Relaxed structures: P41212 SiO2(001) on Ibam Ba2ZnSb2(010)

2 cells of SiO2(001) on 1 of Ba2ZnSb2(010), with [1-10] along [001]; the film is strained by +2.8% and −0.5% in the plane and −0.9% along its normal. The learned potential PET-MAD placed the film on the substrate, for up to three pairs of terminations. DFT then relaxed up to 6 Å on each side of the interface, with the rest of the substrate held and the rest of the film rigid, and the same atoms of each slab alone.

The interface (16 Ba, 44 O, 16 Sb, 22 Si and 8 Zn atoms), relaxed in r2SCAN+rVV10:
106
Lattice="6.9684 0 0 0 7.2047 0 0 0 60.48" pbc="T T F"
Ba 3.49 1.533 7.9
Ba 0.003 5.69 7.899
Sb 0.005 2.134 8.245
Sb 3.488 5.096 8.245
Zn 1.747 3.612 9.816
Zn 5.229 3.614 9.817
Sb 3.49 2.128 11.334
Sb 0.005 5.089 11.335
Ba 0.007 1.453 11.744
Ba 3.486 5.762 11.747
Ba 3.484 2.139 14.915
Ba 0 5.066 14.915
Sb 0 1.48 15.289
Sb 3.484 5.725 15.289
Zn 1.742 0 16.854
Zn 5.226 0 16.854
Sb 3.484 1.48 18.419
Sb 0 5.725 18.419
Ba 0 2.139 18.793
Ba 3.484 5.066 18.793
Ba 3.484 1.464 22.002
Ba 0 5.741 22.002
Sb 0 2.123 22.376
Sb 3.484 5.082 22.376
Zn 1.742 3.602 23.941
Zn 5.226 3.602 23.941
Sb 3.484 2.123 25.506
Sb 0 5.082 25.506
Ba 0 1.464 25.88
Ba 3.484 5.741 25.88
Ba 3.484 2.156 29.026
Ba 6.961 5.077 29.046
Sb 6.947 1.486 29.528
Sb 3.455 5.75 29.507
Zn 1.751 0.063 31.032
Zn 5.216 7.132 31.076
Sb 3.585 1.673 32.328
Sb 0.028 5.564 32.397
Ba 6.884 2.054 33.426
Ba 3.252 5.374 33.693
O 1.968 3.107 34.7
Si 3.02 1.913 34.77
Si 6.356 5.685 34.851
O 5.17 6.706 34.96
O 5.828 4.114 35.211
O 2.334 0.476 35.254
O 4.2 2.232 35.87
O 0.627 5.883 35.921
Si 4.949 3.528 36.46
Si 1.442 7.143 36.5
O 0.47 1.154 36.931
O 3.929 4.704 36.918
O 5.837 3.08 37.726
O 2.343 6.649 37.739
Si 0.066 2.097 38.18
Si 3.561 5.675 38.167
O 1.306 3.025 38.619
O 4.799 6.607 38.613
O 6.594 1.16 39.418
O 3.127 4.749 39.418
Si 2.205 3.503 39.869
Si 5.689 7.105 39.869
O 3.129 2.259 40.321
O 6.614 5.861 40.321
O 4.78 0.368 41.118
O 1.296 3.971 41.118
Si 3.56 1.326 41.566
Si 0.075 4.928 41.566
O 2.334 0.375 42.012
O 5.819 3.977 42.012
O 3.991 2.26 42.811
O 0.507 5.863 42.811
Si 4.915 3.505 43.264
Si 1.431 7.107 43.264
O 0.508 1.148 43.718
O 3.993 4.75 43.718
O 5.825 3.037 44.513
O 2.341 6.639 44.513
Si 0.076 2.079 44.964
Si 3.56 5.681 44.964
O 1.3 3.031 45.413
O 4.784 6.633 45.413
O 6.614 1.145 46.21
O 3.13 4.747 46.21
Si 2.205 3.503 46.663
Si 5.689 7.105 46.663
O 3.129 2.259 47.115
O 6.614 5.861 47.115
O 4.79 0.378 47.918
O 1.306 3.981 47.918
Si 3.572 1.34 48.365
Si 0.088 4.943 48.365
O 2.354 0.405 48.847
O 5.838 4.007 48.847
O 4.02 2.278 49.599
O 0.535 5.881 49.599
Si 4.955 3.5 50.094
Si 1.471 7.102 50.094
O 0.587 1.149 50.605
O 4.072 4.751 50.605
O 5.86 2.928 51.308
O 2.376 6.531 51.308
Si 6.348 1.432 51.633
Si 2.863 5.035 51.633
O 5.733 0.419 52.568
O 2.249 4.021 52.568

The strained slab of P41212 SiO2(001) alone (44 O and 22 Si atoms), relaxed in r2SCAN+rVV10:
66
Lattice="6.9684 0 0 0 7.2047 0 0 0 33.6" pbc="T T F"
O 0.822 5.011 7.211
Si 0.492 4.598 8.628
O 6.011 3.929 9.065
O 2.192 0.646 9.169
O 1.542 3.339 9.219
Si 2.543 2.179 9.297
O 4.033 2.408 9.717
O 0.639 5.726 9.855
Si 5.058 3.58 10.269
Si 1.376 7.023 10.352
O 4.109 4.789 10.763
O 0.408 0.988 10.92
O 2.409 6.65 11.537
O 5.797 2.966 11.574
Si 3.594 5.668 12.01
Si 0.036 2.032 12.091
O 1.286 2.977 12.503
O 4.789 6.631 12.505
O 3.103 4.72 13.232
O 6.577 1.173 13.384
Si 2.188 3.495 13.758
Si 5.672 7.097 13.758
O 3.112 2.251 14.21
O 6.596 5.853 14.21
O 4.762 0.36 15.007
O 1.278 3.962 15.007
Si 3.542 1.317 15.455
Si 0.058 4.92 15.455
O 2.317 0.367 15.902
O 5.801 3.969 15.902
O 3.974 2.252 16.7
O 0.489 5.854 16.7
Si 4.898 3.497 17.154
Si 1.414 7.099 17.154
O 0.491 1.139 17.607
O 3.975 4.742 17.607
O 5.808 3.028 18.402
O 2.324 6.631 18.402
Si 0.059 2.071 18.853
Si 3.543 5.673 18.853
O 1.283 3.023 19.302
O 4.767 6.625 19.302
O 6.597 1.137 20.099
O 3.112 4.739 20.099
Si 2.188 3.495 20.552
Si 5.672 7.097 20.552
O 3.112 2.251 21.004
O 6.596 5.853 21.004
O 4.773 0.37 21.807
O 1.289 3.972 21.807
Si 3.555 1.332 22.254
Si 0.071 4.934 22.254
O 2.337 0.396 22.737
O 5.821 3.999 22.737
O 4.002 2.27 23.488
O 0.518 5.872 23.488
Si 4.938 3.492 23.983
Si 1.454 7.094 23.983
O 0.57 1.14 24.495
O 4.054 4.743 24.495
O 5.842 2.92 25.197
O 2.358 6.522 25.197
Si 6.33 1.424 25.522
Si 2.846 5.027 25.522
O 5.716 0.411 26.457
O 2.232 4.013 26.457

The interface (16 Ba, 44 O, 16 Sb, 22 Si and 8 Zn atoms), relaxed in r2SCAN+rVV10:
106
Lattice="6.9684 0 0 0 7.2047 0 0 0 57.6" pbc="T T F"
Ba 3.49 1.533 6.689
Ba 0.003 5.69 6.687
Sb 0.005 2.134 7.034
Sb 3.488 5.096 7.033
Zn 1.747 3.612 8.604
Zn 5.229 3.614 8.605
Sb 3.49 2.128 10.122
Sb 0.005 5.089 10.123
Ba 0.007 1.453 10.532
Ba 3.486 5.762 10.536
Ba 3.484 2.139 13.703
Ba 0 5.066 13.703
Sb 0 1.48 14.077
Sb 3.484 5.725 14.077
Zn 1.742 0 15.642
Zn 5.226 0 15.642
Sb 3.484 1.48 17.208
Sb 0 5.725 17.208
Ba 0 2.139 17.581
Ba 3.484 5.066 17.581
Ba 3.484 1.464 20.79
Ba 0 5.741 20.79
Sb 0 2.123 21.164
Sb 3.484 5.082 21.164
Zn 1.742 3.602 22.729
Zn 5.226 3.602 22.729
Sb 3.484 2.123 24.295
Sb 0 5.082 24.295
Ba 0 1.464 24.668
Ba 3.484 5.741 24.668
Ba 3.492 2.153 27.809
Ba 0.004 5.067 27.844
Sb 0.019 1.46 28.309
Sb 3.499 5.724 28.294
Zn 1.797 0.004 29.812
Zn 5.176 0.066 29.846
Sb 3.485 1.766 31.162
Sb 6.914 5.655 31.152
Ba 0.061 1.793 32.319
Ba 3.481 5.189 32.255
O 1.389 3.877 33.422
Si 3.714 1.057 33.589
Si 0.167 4.883 33.56
O 4.877 0.003 33.659
O 2.233 0.34 33.948
O 5.739 3.993 33.902
O 3.866 2.332 34.63
O 0.341 5.93 34.806
Si 4.814 3.514 35.168
Si 1.333 7.117 35.236
O 0.456 1.222 35.606
O 3.899 4.778 35.599
O 5.719 3.044 36.418
O 2.257 6.664 36.476
Si 6.967 2.123 36.87
Si 3.499 5.705 36.869
O 1.208 3.085 37.325
O 4.72 6.657 37.316
O 6.552 1.168 38.103
O 3.086 4.756 38.108
Si 2.139 3.532 38.565
Si 5.623 7.135 38.565
O 3.063 2.288 39.018
O 6.547 5.891 39.018
O 4.713 0.398 39.814
O 1.229 4 39.814
Si 3.493 1.355 40.263
Si 0.009 4.958 40.263
O 2.268 0.404 40.709
O 5.752 4.007 40.709
O 3.925 2.29 41.507
O 0.44 5.892 41.507
Si 4.849 3.534 41.961
Si 1.365 7.137 41.961
O 0.442 1.177 42.414
O 3.926 4.779 42.414
O 5.759 3.066 43.21
O 2.275 6.668 43.21
Si 0.01 2.108 43.66
Si 3.494 5.711 43.66
O 1.234 3.06 44.109
O 4.718 6.663 44.109
O 6.548 1.174 44.906
O 3.063 4.777 44.906
Si 2.139 3.532 45.359
Si 5.623 7.135 45.359
O 3.063 2.288 45.812
O 6.547 5.891 45.812
O 4.708 0.387 46.611
O 1.223 3.989 46.611
Si 3.498 1.362 47.058
Si 0.014 4.965 47.058
O 2.255 0.436 47.508
O 5.739 4.039 47.508
O 3.965 2.271 48.307
O 0.481 5.873 48.307
Si 4.874 3.513 48.772
Si 1.39 7.116 48.772
O 0.412 1.099 49.274
O 3.897 4.701 49.274
O 5.882 3.081 49.96
O 2.398 6.683 49.96
Si 0.369 2.441 50.154
Si 3.853 6.043 50.154
O 1.528 3.06 50.903
O 5.013 6.662 50.903

The strained slab of P41212 SiO2(001) alone (44 O and 22 Si atoms), relaxed in r2SCAN+rVV10:
66
Lattice="6.9684 0 0 0 7.2047 0 0 0 32" pbc="T T F"
O 6.871 6.099 6.614
Si 6.36 5.785 8.005
O 5.657 4.335 8.392
O 5.162 6.952 8.532
O 2.519 0.26 8.616
Si 4.008 0.751 8.654
O 4.174 2.275 8.973
O 0.429 5.915 9.306
Si 4.937 3.607 9.596
Si 1.416 7.056 9.772
O 0.624 1.198 10.166
O 3.851 4.607 10.259
O 5.837 3.024 10.808
O 2.289 6.575 11.049
Si 0.057 2.095 11.373
Si 3.512 5.611 11.475
O 1.232 3.073 11.888
O 4.736 6.594 11.873
O 6.513 1.157 12.598
O 3.109 4.743 12.765
Si 2.146 3.508 13.133
Si 5.63 7.11 13.133
O 3.07 2.264 13.585
O 6.554 5.866 13.585
O 4.72 0.373 14.382
O 1.236 3.975 14.382
Si 3.5 1.33 14.83
Si 0.016 4.933 14.83
O 2.275 0.38 15.276
O 5.759 3.982 15.276
O 3.932 2.265 16.075
O 0.447 5.867 16.075
Si 4.856 3.509 16.529
Si 1.372 7.112 16.529
O 0.449 1.152 16.982
O 3.933 4.755 16.982
O 5.766 3.041 17.777
O 2.282 6.644 17.777
Si 0.017 2.084 18.228
Si 3.501 5.686 18.228
O 1.241 3.036 18.677
O 4.725 6.638 18.677
O 6.555 1.15 19.474
O 3.07 4.752 19.474
Si 2.146 3.508 19.927
Si 5.63 7.11 19.927
O 3.07 2.264 20.379
O 6.554 5.866 20.379
O 4.715 0.362 21.179
O 1.23 3.965 21.179
Si 3.505 1.338 21.625
Si 0.021 4.94 21.625
O 2.261 0.412 22.076
O 5.746 4.014 22.076
O 3.972 2.246 22.875
O 0.488 5.848 22.875
Si 4.881 3.489 23.339
Si 1.397 7.091 23.339
O 0.419 1.074 23.841
O 3.904 4.676 23.841
O 5.889 3.056 24.527
O 2.405 6.659 24.527
Si 0.376 2.416 24.722
Si 3.86 6.018 24.722
O 1.535 3.035 25.47
O 5.019 6.638 25.47
